Relaxed structures: Si0.375Ge0.625/Si0.125Ge0.875 on Si(110)

Each layer is strained to the substrate's lattice, and an alloy is one quasirandom cell.

A superlattice of the two layers (Ge96Si32), relaxed in r2SCAN:
128
Lattice="7.682 0 0 0 10.864 0 0 0 32.0899" pbc="T T T"
Si 0.001 0.022 0.999
Si 3.839 0.022 1
Ge 5.76 4.044 1.043
Ge 1.922 4.057 0.992
Ge 0.001 5.465 1.003
Ge 3.84 5.473 1.008
Ge 1.921 9.518 1.028
Ge 5.76 9.532 0.977
Ge 3.876 1.312 2.999
Ge 7.648 1.314 3.01
Ge 1.923 2.699 2.993
Si 5.758 2.727 3.027
Ge 0.023 6.821 3.002
Ge 3.818 6.821 3.021
Si 1.919 8.208 3.024
Ge 5.763 8.225 3.022
Ge 1.921 4.024 5.013
Si 5.758 4.035 4.963
Ge 3.863 5.435 5.015
Ge 7.659 5.417 4.97
Si 1.92 9.525 4.96
Si 5.763 9.55 4.995
Si 3.837 10.847 4.978
Si 0.005 10.862 5.015
Ge 5.787 2.704 6.941
Ge 1.947 8.182 6.937
Ge 5.735 8.188 6.942
Si 0.023 1.315 6.968
Ge 3.816 1.314 6.957
Si 1.896 2.68 6.968
Si 3.848 6.792 6.963
Ge 7.675 6.789 6.954
Si 0.002 0.041 8.941
Ge 1.921 4.031 8.926
Ge 3.838 5.472 8.936
Ge 5.763 9.542 8.949
Si 3.841 0.025 8.956
Ge 5.759 4.036 8.979
Ge 0.002 5.456 8.962
Ge 1.92 9.522 8.979
Ge 3.872 1.316 10.95
Ge 7.652 1.32 10.965
Ge 1.926 2.711 10.957
Si 5.757 2.727 10.969
Ge 0.028 6.815 10.959
Ge 3.813 6.812 10.964
Si 1.919 8.209 10.973
Ge 5.764 8.215 10.979
Si 5.76 4.04 12.9
Ge 7.658 5.419 12.928
Si 1.921 9.521 12.911
Si 3.838 10.842 12.921
Ge 1.921 4.031 12.98
Ge 3.864 5.442 12.972
Si 5.763 9.543 12.953
Si 0.005 10.856 12.967
Si 0.02 1.307 14.923
Ge 3.821 1.329 14.882
Si 1.891 2.674 14.928
Ge 5.794 2.705 14.872
Si 3.849 6.796 14.926
Ge 7.673 6.785 14.914
Ge 1.941 8.175 14.884
Ge 5.741 8.194 14.911
Ge 3.836 0.027 16.924
Si 0.008 0.061 16.922
Ge 1.918 4.013 16.893
Ge 5.764 4.039 16.902
Ge 0.009 5.446 16.92
Ge 3.832 5.454 16.885
Ge 1.889 9.509 16.92
Ge 5.796 9.525 16.936
Si 0.014 1.322 18.909
Ge 3.828 1.34 18.95
Ge 5.792 2.7 18.928
Ge 0.013 6.757 18.948
Ge 3.828 6.761 18.926
Ge 5.766 8.156 18.935
Ge 1.891 2.741 18.964
Ge 1.916 8.196 18.963
Ge 0.024 0.022 20.921
Si 1.912 4.045 20.958
Ge 5.77 4.034 20.952
Ge 0.024 5.429 20.966
Ge 3.817 5.421 20.95
Si 1.913 9.493 20.956
Ge 5.768 9.482 20.952
Ge 3.817 10.858 20.96
Ge 0.008 1.306 22.997
Ge 3.832 1.332 22.977
Ge 1.913 2.749 22.954
Ge 5.767 2.721 22.983
Ge 0.009 6.767 22.979
Ge 3.833 6.775 22.971
Ge 1.913 8.204 22.958
Ge 5.77 8.175 22.984
Si 0.008 0.042 25.027
Ge 3.834 0.025 25.012
Ge 1.918 4.04 25.004
Ge 5.764 4.047 25.012
Ge 0.007 5.456 25.007
Ge 3.834 5.454 25.002
Ge 1.891 9.505 25.014
Ge 5.792 9.514 25.009
Si 0.01 1.317 27.001
Ge 3.832 1.336 27.045
Ge 1.889 2.731 27.047
Ge 5.793 2.7 27.033
Ge 0.009 6.764 27.038
Ge 3.832 6.77 27.029
Ge 5.764 8.166 27.023
Ge 1.917 8.196 27.06
Ge 0.024 0.028 29.015
Si 1.913 4.039 29.039
Ge 3.815 5.414 29.039
Ge 5.768 9.49 29.04
Ge 3.816 -0.001 29.063
Ge 5.769 4.03 29.061
Ge 0.026 5.428 29.054
Si 1.913 9.497 29.052
Ge 1.92 2.754 31.041
Ge 0.012 1.316 31.086
Ge 3.828 1.317 31.099
Ge 5.761 2.719 31.098
Ge 0.01 6.772 31.064
Ge 3.83 6.771 31.053
Ge 1.917 8.211 31.057
Ge 5.764 8.17 31.059
